Relaxed surfaces of CsTi4O8 (C2/m)

Miller indices refer to the conventional cell with roughly a = 4.9 Å, b = 17.4 Å, c = 4.9 Å, beta = 103.7°. A slab's termination, or an adsorbate's site, needn't be the most stable one. Unless it was free, the lattice is the bulk crystal's, which may come from another functional.

A (010) slab (4 Cs, 32 O and 16 Ti atoms, net moment 4 μB), relaxed in r2SCAN:
52
Lattice="5.9747 0 0 -0.0002 7.5876 0 0 0 33.7234" pbc="T T F"
Cs 0 0 8.52
O 1.473 1.839 10.362
O 4.505 1.839 10.362
O 1.469 5.749 10.362
O 4.502 5.748 10.362
Ti 2.989 1.891 11.427
Ti 2.985 5.697 11.427
Ti 0.003 1.911 11.5
Ti 5.971 5.676 11.5
O 0 0 12.04
O 2.987 0 12.037
O 0 3.794 12.047
O 2.987 3.794 12.018
O 1.5 1.9 13.017
O 4.473 1.9 13.002
O 1.501 5.688 13.002
O 4.475 5.688 13.017
Ti 4.476 0.011 13.579
Ti 1.5 3.805 13.584
Ti 4.475 3.783 13.584
Ti 1.498 7.577 13.579
O 0 0 14.679
O 2.987 0 14.688
O 0 3.794 14.682
O 2.987 3.794 14.691
Cs 1.483 1.89 16.862
Cs 4.491 5.697 16.862
O 0 0 19.044
O 2.987 0 19.035
O 0 3.794 19.041
O 2.987 3.794 19.032
Ti 4.476 0.011 20.145
Ti 1.5 3.805 20.139
Ti 4.475 3.783 20.139
Ti 1.498 7.577 20.145
O 1.5 1.9 20.707
O 4.473 1.9 20.721
O 1.501 5.688 20.721
O 4.475 5.688 20.707
O 0 0 21.683
O 2.987 0 21.686
O 0 3.794 21.676
O 2.987 3.794 21.706
Ti 0.003 1.911 22.223
Ti 5.971 5.676 22.223
Ti 2.989 1.891 22.296
Ti 2.985 5.697 22.296
O 1.473 1.839 23.361
O 4.505 1.839 23.361
O 1.469 5.749 23.361
O 4.502 5.748 23.361
Cs 0 0 25.203

A (13-1) slab (4 Cs, 32 O and 16 Ti atoms, net moment 4 μB), relaxed in r2SCAN:
52
Lattice="5.9747 0 0 -1.4938 10.3722 0 0 0 28.0233" pbc="T T F"
O 0.054 3.272 8.308
O 2.926 3.294 8.293
O 4.465 0.888 8.941
O 1.508 0.901 9.038
Ti 4.482 4.536 9.008
Ti 1.494 4.438 9.111
Cs 1.477 8.406 9.213
O 0.059 5.618 9.305
O 2.933 5.61 9.343
Ti -0.022 1.824 9.479
Ti 3.01 1.87 9.493
O 4.478 3.107 10.422
O 1.502 3.224 10.495
O 2.976 1.241 11.43
O 0.013 1.252 11.42
O 0.005 9.151 11.975
O 2.982 9.152 11.969
Ti 1.496 2.487 12.335
Ti 4.481 2.482 12.308
Cs 4.474 6.231 12.287
Ti 1.493 10.047 12.632
Ti 4.482 10.058 12.596
O -0.012 3.392 12.955
O 3.002 3.393 12.956
O 1.492 0.925 13.546
O 4.484 0.917 13.52
O 1.491 9.42 14.503
O 4.483 9.412 14.478
O 0.012 6.945 15.069
O 2.973 6.944 15.068
Ti 1.493 0.279 15.427
Ti 4.482 0.29 15.391
Cs 1.501 4.106 15.736
Ti 4.479 7.85 15.689
Ti 1.494 7.855 15.715
O -0.005 1.186 16.049
O 2.993 1.185 16.054
O -0.013 9.085 16.604
O 2.999 9.096 16.593
O 4.473 7.113 17.529
O 1.497 7.23 17.602
Ti 0.022 8.513 18.545
Ti 2.965 8.467 18.53
O -0.058 4.719 18.718
O 3.042 4.727 18.68
Cs 4.498 1.931 18.81
Ti 4.481 5.899 18.912
Ti 1.493 5.801 19.015
O 4.467 9.436 18.985
O 1.509 9.449 19.082
O 3.049 7.043 19.731
O -0.054 7.065 19.715

A (151) slab (5 Cs, 40 O and 20 Ti atoms, net moment 0.8 μB), relaxed in r2SCAN:
65
Lattice="7.5876 0 0 -1.8967 11.4444 0 0 0 26.0078" pbc="T T F"
O -0.006 8.274 8.16
O 3.794 8.297 8.21
O 1.874 10.517 8.377
O 5.709 10.513 8.395
Cs 1.895 1.369 8.506
O 1.888 6.549 8.609
Ti 1.87 8.865 8.582
Ti 5.711 8.86 8.6
Ti 0.003 6.315 8.736
Ti 3.782 6.35 8.748
O 5.693 6.553 8.656
O 0.03 4.436 8.862
O 3.76 4.456 8.871
O 1.881 8.596 10.443
O 5.7 8.601 10.47
Ti -0.008 4.123 10.653
Ti 3.799 4.142 10.652
O -0.011 6.364 10.675
O 3.799 6.363 10.702
Ti 1.903 6.793 10.745
Cs 3.788 11.196 10.726
Ti 5.678 6.807 10.798
O 0.014 2.344 11.038
O 3.779 2.356 11.038
O 1.894 4.587 10.995
O 5.691 4.584 10.996
O 1.883 6.611 12.723
O 5.702 6.605 12.738
O -0.002 4.393 12.753
O 3.794 4.408 12.771
Ti 0.016 2.16 12.924
Ti 3.779 2.184 12.911
Cs 0 9.243 13.004
Ti 1.881 4.88 13.084
Ti 5.705 4.856 13.097
O 5.69 2.633 13.237
O 0.013 0.429 13.285
O 3.782 0.436 13.269
O 1.898 2.647 13.255
O 0.003 2.454 15.012
O 3.793 2.456 15.012
O 1.882 4.696 14.97
O 5.705 4.684 14.969
Ti 3.806 0.233 15.21
Ti -0.007 0.248 15.263
O 1.907 0.677 15.333
O 5.684 0.677 15.305
Cs 3.8 7.289 15.282
Ti 1.904 2.917 15.355
Ti 5.685 2.899 15.355
O 1.888 9.884 15.538
O 5.706 9.889 15.565
O 1.866 2.605 17.146
O 5.723 2.584 17.137
Ti 1.893 0.725 17.272
Ti 5.702 0.69 17.26
O 0.008 0.492 17.399
O 3.791 0.488 17.351
Ti 1.876 9.625 17.408
Ti 5.717 9.62 17.425
Cs 0.002 5.672 17.502
O 1.879 7.972 17.613
O 5.713 7.968 17.63
O 0.006 10.211 17.848
O 3.793 10.188 17.797

A (131) slab (4 Cs, 32 O and 16 Ti atoms, net moment 4 μB), relaxed in r2SCAN:
52
Lattice="7.5876 0 0 1.897 9.761 0 0 0 26.6422" pbc="T T F"
O 3.787 1.932 8.342
O 7.591 1.969 8.334
Ti 1.976 1.403 8.441
Ti 5.783 1.436 8.44
O 3.705 9.457 9.112
O 7.609 9.479 9.107
Cs 1.91 6.765 9.487
O 3.802 4.51 9.862
O 7.609 4.52 9.88
O 1.892 2.244 10.205
O 5.689 2.275 10.201
Ti 3.8 2.901 10.262
Ti 7.615 2.908 10.269
Ti 5.69 0.047 10.927
Ti 1.911 0.061 10.928
O 3.796 0.521 11.133
O 7.583 0.52 11.148
O 3.792 8.212 11.778
O 7.601 8.205 11.773
Cs 5.693 5.605 12.059
O 3.798 2.998 12.23
O 7.577 3.003 12.234
O 5.688 0.887 12.849
O 1.896 0.905 12.856
Ti 3.803 1.408 13.001
Ti 7.575 1.409 12.995
Ti 3.784 8.514 13.641
Ti 7.599 8.514 13.647
O 1.899 9.036 13.794
O 5.691 9.018 13.786
O 3.79 6.924 14.412
O 7.598 6.919 14.408
Cs 1.894 4.317 14.583
O 3.795 1.71 14.864
O 7.574 1.717 14.869
O 3.791 9.401 15.509
O 7.591 9.402 15.494
Ti 3.78 0.101 15.714
Ti 7.588 0.114 15.715
Ti 3.787 7.022 16.38
Ti 7.56 7.015 16.373
O 1.899 7.647 16.441
O 5.695 7.679 16.437
O 3.785 5.412 16.78
O 7.566 5.403 16.762
Cs 5.677 3.157 17.155
O 7.566 0.443 17.535
O 3.883 0.465 17.53
Ti 1.804 8.487 18.202
Ti 5.611 8.519 18.201
O 3.801 7.99 18.3
O 7.584 7.953 18.308

A (11-1) slab (3 Cs, 24 O and 12 Ti atoms, net moment 3 μB), relaxed in r2SCAN:
39
Lattice="5.9747 0 0 1.4936 8.8767 0 0 0 26.5696" pbc="T T F"
O 1.562 1.853 8.029
O 4.415 1.86 8.018
Ti 5.976 2.817 8.455
Ti 2.989 2.906 8.544
O 1.539 4.303 8.775
O 4.44 4.311 8.792
Cs 4.47 8.119 9.368
O 2.982 2.823 10.396
O 5.981 2.95 10.432
Ti 1.471 4.458 10.623
Ti 4.501 4.463 10.652
O 5.975 5.561 10.897
O 2.984 5.49 10.958
O 1.485 0.896 11.929
O 4.493 0.9 11.92
Ti 5.981 1.99 12.15
Ti 2.991 1.959 12.204
O 4.466 3.494 12.429
O 1.508 3.491 12.451
Cs 1.494 7.255 13.285
O 3.003 2.14 14.141
O 5.96 2.142 14.119
Ti 1.488 3.644 14.42
Ti 4.478 3.675 14.365
O 2.976 4.734 14.65
O 5.984 4.738 14.64
O 4.485 0.144 15.611
O 1.493 0.072 15.673
Ti 2.968 1.171 15.917
Ti 5.998 1.176 15.946
O 1.488 2.684 16.138
O 4.487 2.811 16.174
Cs 4.492 6.391 17.201
O 3.029 1.323 17.777
O 5.93 1.331 17.795
Ti 4.48 2.728 18.026
Ti 1.493 2.816 18.115
O 5.907 3.781 18.541
O 3.054 3.773 18.552

A (22-1) slab (5 Cs, 40 O and 20 Ti atoms, net moment 5 μB), relaxed in r2SCAN:
65
Lattice="9.0015 0 0 -0.6876 9.7077 0 0 0 27.3706" pbc="T T F"
O 2.939 5.954 7.958
O 4.112 1.112 8.158
O 1.409 3.534 8.344
Ti 2.906 2.394 8.614
Ti 3.605 7.352 8.976
O 2.188 8.479 9.122
Cs 7.653 1.314 9.223
Ti 2.052 4.983 9.249
O 4.898 8.624 9.288
O 3.757 3.818 9.438
Ti 4.181 0.208 9.846
O 0.652 6.179 9.767
O 2.422 1.479 10.177
O 3.21 6.444 10.518
Ti 1.271 7.633 10.65
O 5.053 1.594 10.949
O -0.021 8.919 10.905
Ti 3.742 2.841 11.163
O 2.006 4.205 11.302
Cs 6.705 6.688 11.414
O 2.555 9.099 11.583
Ti 1.54 0.658 11.742
O 0.215 1.969 11.925
O 4.529 4.356 12.121
Ti 3.213 5.558 12.327
O 1.428 6.9 12.449
O 2.732 2.089 12.747
Ti 1.023 3.401 12.764
O -0.305 4.67 13.068
O 3.987 7.082 13.177
Ti 2.687 8.351 13.367
O 0.91 9.614 13.549
Cs 6.411 2.367 13.685
O 2.223 4.828 13.821
Ti 0.446 6.09 14.004
O 8.148 7.36 14.194
O 4.126 0.064 14.303
Ti 2.797 1.333 14.607
O 1.089 2.645 14.624
O 1.705 7.541 14.922
Ti -0.08 8.884 15.044
O 8.294 0.378 15.25
O 3.606 2.764 15.445
Ti 2.281 4.076 15.628
O 0.578 5.343 15.788
Cs 5.429 7.753 15.956
O 1.815 0.529 16.069
Ti 0.079 1.893 16.208
O 7.769 3.14 16.422
O 3.154 5.522 16.466
Ti 1.863 6.808 16.721
O -0.076 7.998 16.852
O 1.399 3.255 17.194
Ti 8.642 4.526 17.525
O 2.482 8.262 17.604
O 0.064 0.916 17.932
Cs 5.169 3.42 18.148
O 7.237 5.817 18.083
Ti 1.081 9.458 18.121
O 0.945 5.962 18.248
Ti -0.472 7.089 18.395
Ti 0.915 2.34 18.757
O 2.412 1.199 19.027
O 8.711 3.622 19.213
O 0.194 8.488 19.413

A (13-2) slab (5 Cs, 40 O and 20 Ti atoms, net moment 5 μB), relaxed in r2SCAN:
65
Lattice="9.7318 0 0 -3.3871 9.349 0 0 0 26.6461" pbc="T T F"
O 4.369 1.852 7.151
Ti 5.709 2.321 8.264
O 6.899 0.973 8.404
Ti 3.509 0.899 8.593
O 2.044 2.085 8.735
O 6.997 3.573 8.803
O 1.23 8.656 8.763
Cs -0.518 5.988 9.066
O -0.21 0.681 9.499
Ti 8.184 2.258 9.56
Ti 2.688 9.131 9.741
O 4.763 1.815 9.825
O 4.036 7.932 9.88
Ti 1.212 1.838 10.292
O -0.117 3.159 10.339
O 2.552 0.201 10.458
Ti 5.453 8.844 10.75
O 6.815 7.562 10.842
O 7.382 1.037 10.913
Cs 4.816 5.025 11.099
O 2.544 2.613 11.506
O 1.885 9.073 11.516
Ti 3.838 1.375 11.632
Ti -1.565 8.371 11.808
O -0.192 7.1 11.898
O 0.433 0.623 11.968
O 5.295 2.132 12.634
O 4.687 8.576 12.613
Ti 6.633 0.901 12.702
Ti 1.174 7.84 12.912
O 3.172 0.15 13.013
O 2.554 6.604 12.963
Cs 0.429 4.127 13.323
O -2.313 8.103 13.633
Ti 9.417 0.413 13.734
O 8.036 1.649 13.683
Ti 3.958 7.352 13.944
O 5.296 6.121 14.012
O 2.516 9.026 14.033
O 1.051 1.154 14.748
O 0.426 7.631 14.678
Ti -0.964 9.231 14.838
Ti 6.752 6.878 15.014
O -1.685 5.641 15.14
O 5.319 8.529 15.13
Cs 5.774 3.228 15.548
O 3.208 7.217 15.733
O 3.775 0.691 15.804
Ti 1.751 8.758 15.896
O -1.693 8.052 16.188
O 0.976 5.094 16.307
Ti -0.353 6.415 16.354
O 6.555 0.321 16.766
O 5.828 6.439 16.821
Ti 4.516 8.472 16.905
Ti 2.406 5.995 17.086
O 1.069 7.572 17.147
Cs 1.376 2.266 17.58
O 3.593 4.681 17.843
O -1.185 6.168 17.911
O 5.974 8.946 17.883
Ti -2.65 7.354 18.053
O 3.691 7.28 18.242
Ti 4.882 5.932 18.382
O 6.222 6.402 19.495
